Relaxed structures from a DFT study of C on Si's site next to Sn on Si's site in Si (Fd-3m)

They can include metastable forms, forms that only their symmetry keeps from distorting, and reference structures, such as a clean host or a free molecule. Many lattices were held, and may come from another functional. Learned potentials proposed many of the starting structures, and made any amorphous part.

A supercell with the defect (1 C, 214 Si and 1 Sn atoms), relaxed in r2SCAN:
216
Lattice="16.3327 0 0 0 0 16.3327 0 -16.3327 0" pbc="T T T"
Si 0.682 -15.654 0.682
Si 6.127 -15.655 0.688
Si 11.568 -15.655 0.682
Si 3.401 -12.932 0.683
Si 8.847 -12.93 0.681
Si 14.293 -12.93 0.682
Si 0.683 -10.202 0.687
Si 6.125 -10.209 0.68
Si 11.569 -10.208 0.681
Si 3.401 -7.485 0.676
Si 8.847 -7.486 0.68
Si 14.293 -7.489 0.688
Si 0.682 -4.764 0.681
Si 6.124 -4.763 0.676
Si 11.571 -4.763 0.683
Si 3.402 -2.043 0.681
Si 8.84 -2.045 0.687
Si 14.293 -2.043 0.682
Si 4.76 -14.295 2.047
Si 10.206 -14.292 2.042
Si 15.654 -14.293 2.044
Si 7.485 -11.57 2.042
Si 12.931 -11.566 2.041
Si 4.763 -8.849 2.039
Si 10.209 -8.846 2.042
Si 2.043 -6.125 2.04
Si 7.488 -6.123 2.039
Si 12.934 -6.12 2.048
Si 4.764 -3.404 2.04
Si 15.656 -3.402 2.044
Si 2.041 -0.683 2.044
Si 12.933 -0.682 2.044
Si 2.04 -11.583 2.054
Si 15.657 -8.833 2.054
Si 10.223 -3.4 2.055
Si 7.473 -0.685 2.054
Si 3.397 -15.659 3.414
Si 8.839 -15.655 3.4
Si 14.291 -15.653 3.403
Si 0.682 -12.959 3.431
Si 6.123 -12.932 3.404
Si 11.567 -12.929 3.401
Si 3.401 -10.213 3.404
Si 8.847 -10.209 3.403
Si 14.293 -10.201 3.4
Si 0.682 -7.465 3.424
Si 6.127 -7.489 3.4
Si 11.571 -7.484 3.405
Si 3.408 -4.769 3.397
Si 8.851 -4.763 3.404
Si 14.297 -4.759 3.414
Si 0.683 -2.044 3.409
Si 6.104 -2.044 3.424
Si 11.598 -2.044 3.431
Si 2.033 -14.343 4.814
Si 7.48 -14.295 4.768
Si 12.929 -14.289 4.759
Si 4.759 -11.576 4.768
Si 10.208 -11.568 4.765
Si 15.655 -11.559 4.752
Si 2.043 -8.847 4.763
Si 7.488 -8.849 4.765
Si 12.934 -8.84 4.768
Si 4.768 -6.128 4.759
Si 10.216 -6.12 4.768
Si 15.659 -6.092 4.796
Si 2.052 -3.413 4.759
Si 7.487 -3.404 4.763
Si 12.983 -3.395 4.814
Si 4.732 -0.687 4.796
Si 10.198 -0.684 4.752
Si 15.651 -0.679 4.766
Si 6.114 -15.659 6.13
Si 11.55 -15.654 6.101
Si 3.395 -12.946 6.132
Si 8.844 -12.932 6.126
Si 14.293 -12.912 6.101
Si 0.682 -10.208 6.125
Si 6.124 -10.213 6.126
Si 11.571 -10.206 6.126
Si 3.408 -7.492 6.119
Si 8.851 -7.485 6.126
Si 14.297 -7.476 6.13
Si 6.13 -4.769 6.119
Si 11.584 -4.757 6.132
Si 8.847 -2.043 6.126
Si 0.675 -15.738 6.199
Si 0.697 -4.723 6.166
Si 3.361 -2.058 6.166
Si 14.376 -2.037 6.2
Si 4.713 -14.343 7.494
Si 10.208 -14.293 7.484
Si 15.652 -14.27 7.451
Si 2.04 -11.573 7.487
Si 7.473 -11.583 7.488
Si 12.933 -11.569 7.484
Si 4.764 -8.847 7.484
Si 10.223 -8.833 7.488
Si 15.656 -8.844 7.486
Si 2.053 -6.129 7.475
Si 7.487 -6.125 7.484
Si 12.983 -6.074 7.493
Si 4.769 -3.413 7.475
Si 10.212 -3.4 7.488
Si 7.483 -0.683 7.486
Si 12.909 -0.679 7.45
Si 15.885 -3.244 7.643
Si 1.884 -0.911 7.643
Si 14.244 -15.605 8.747
C 0.796 -2.158 8.731
Si 8.845 -15.654 8.845
Si 6.096 -12.959 8.845
Si 0.679 -12.936 8.848
Si 11.569 -12.93 8.846
Si 3.402 -10.208 8.846
Si 8.84 -10.202 8.845
Si 14.293 -10.207 8.845
Si 0.683 -7.48 8.844
Si 6.103 -7.465 8.845
Si 11.598 -7.458 8.845
Si 8.847 -4.763 8.846
Si 3.361 -4.723 8.831
Si 6.119 -2.045 8.844
Si 11.575 -2.04 8.848
Si 3.328 -15.738 8.852
Si 14.376 -4.689 8.85
Si 1.884 -3.244 9.975
Sn 15.811 -0.84 10.049
Si 2.077 -14.27 10.208
Si 7.483 -14.293 10.206
Si 12.934 -14.295 10.207
Si 4.775 -11.559 10.204
Si 10.205 -11.565 10.205
Si 15.655 -11.568 10.205
Si 2.041 -8.844 10.204
Si 7.473 -8.833 10.203
Si 12.933 -8.844 10.206
Si 4.731 -6.092 10.201
Si 10.198 -6.136 10.205
Si 15.652 -6.121 10.208
Si 7.483 -3.402 10.204
Si 12.909 -3.438 10.208
Si 4.762 -0.68 10.209
Si 10.208 -0.682 10.205
Si 0.677 -4.689 11.484
Si 3.328 -2.037 11.484
Si 6.124 -15.653 11.569
Si 11.57 -15.656 11.565
Si 0.78 -15.605 11.616
Si 3.426 -12.912 11.567
Si 8.845 -12.93 11.566
Si 14.295 -12.932 11.565
Si 0.682 -10.207 11.567
Si 6.127 -10.201 11.567
Si 11.569 -10.206 11.566
Si 3.397 -7.476 11.563
Si 8.839 -7.489 11.567
Si 14.292 -7.486 11.568
Si 6.114 -4.759 11.563
Si 11.55 -4.787 11.568
Si 14.242 -2.142 11.618
Si 8.845 -2.043 11.567
Si 4.769 -14.289 12.931
Si 10.208 -14.293 12.928
Si 15.653 -14.295 12.926
Si 2.043 -11.569 12.927
Si 7.486 -11.566 12.929
Si 12.932 -11.569 12.928
Si 4.76 -8.84 12.926
Si 10.206 -8.846 12.929
Si 15.654 -8.844 12.927
Si 2.035 -6.074 12.877
Si 7.48 -6.12 12.926
Si 12.929 -6.129 12.931
Si 4.713 -3.395 12.877
Si 10.208 -3.404 12.927
Si 7.483 -0.682 12.927
Si 12.934 -0.681 12.926
Si 15.652 -3.438 12.951
Si 2.077 -0.679 12.951
Si 3.426 -15.654 14.31
Si 8.845 -15.655 14.291
Si 14.295 -15.656 14.29
Si 0.681 -12.93 14.291
Si 6.126 -12.929 14.293
Si 11.57 -12.931 14.29
Si 3.401 -10.206 14.289
Si 8.847 -10.208 14.291
Si 14.293 -10.206 14.291
Si 0.683 -7.458 14.262
Si 6.123 -7.484 14.289
Si 11.567 -7.487 14.293
Si 3.395 -4.757 14.276
Si 8.844 -4.763 14.289
Si 14.292 -4.787 14.31
Si 0.679 -2.04 14.285
Si 6.096 -2.044 14.262
Si 11.569 -2.043 14.291
Si 2.04 -8.833 15.637
Si 4.759 -6.12 15.644
Si 2.04 -3.4 15.648
Si 7.472 -3.4 15.637
Si 2.043 -14.294 15.652
Si 7.486 -14.292 15.654
Si 12.932 -14.293 15.651
Si 4.762 -11.568 15.652
Si 10.208 -11.569 15.652
Si 15.655 -11.565 15.655
Si 7.485 -8.846 15.651
Si 12.931 -8.846 15.654
Si 10.208 -6.122 15.652
Si 15.655 -6.136 15.662
Si 12.933 -3.404 15.652
Si 4.775 -0.683 15.662
Si 10.205 -0.683 15.655
Si 15.655 -0.683 15.653
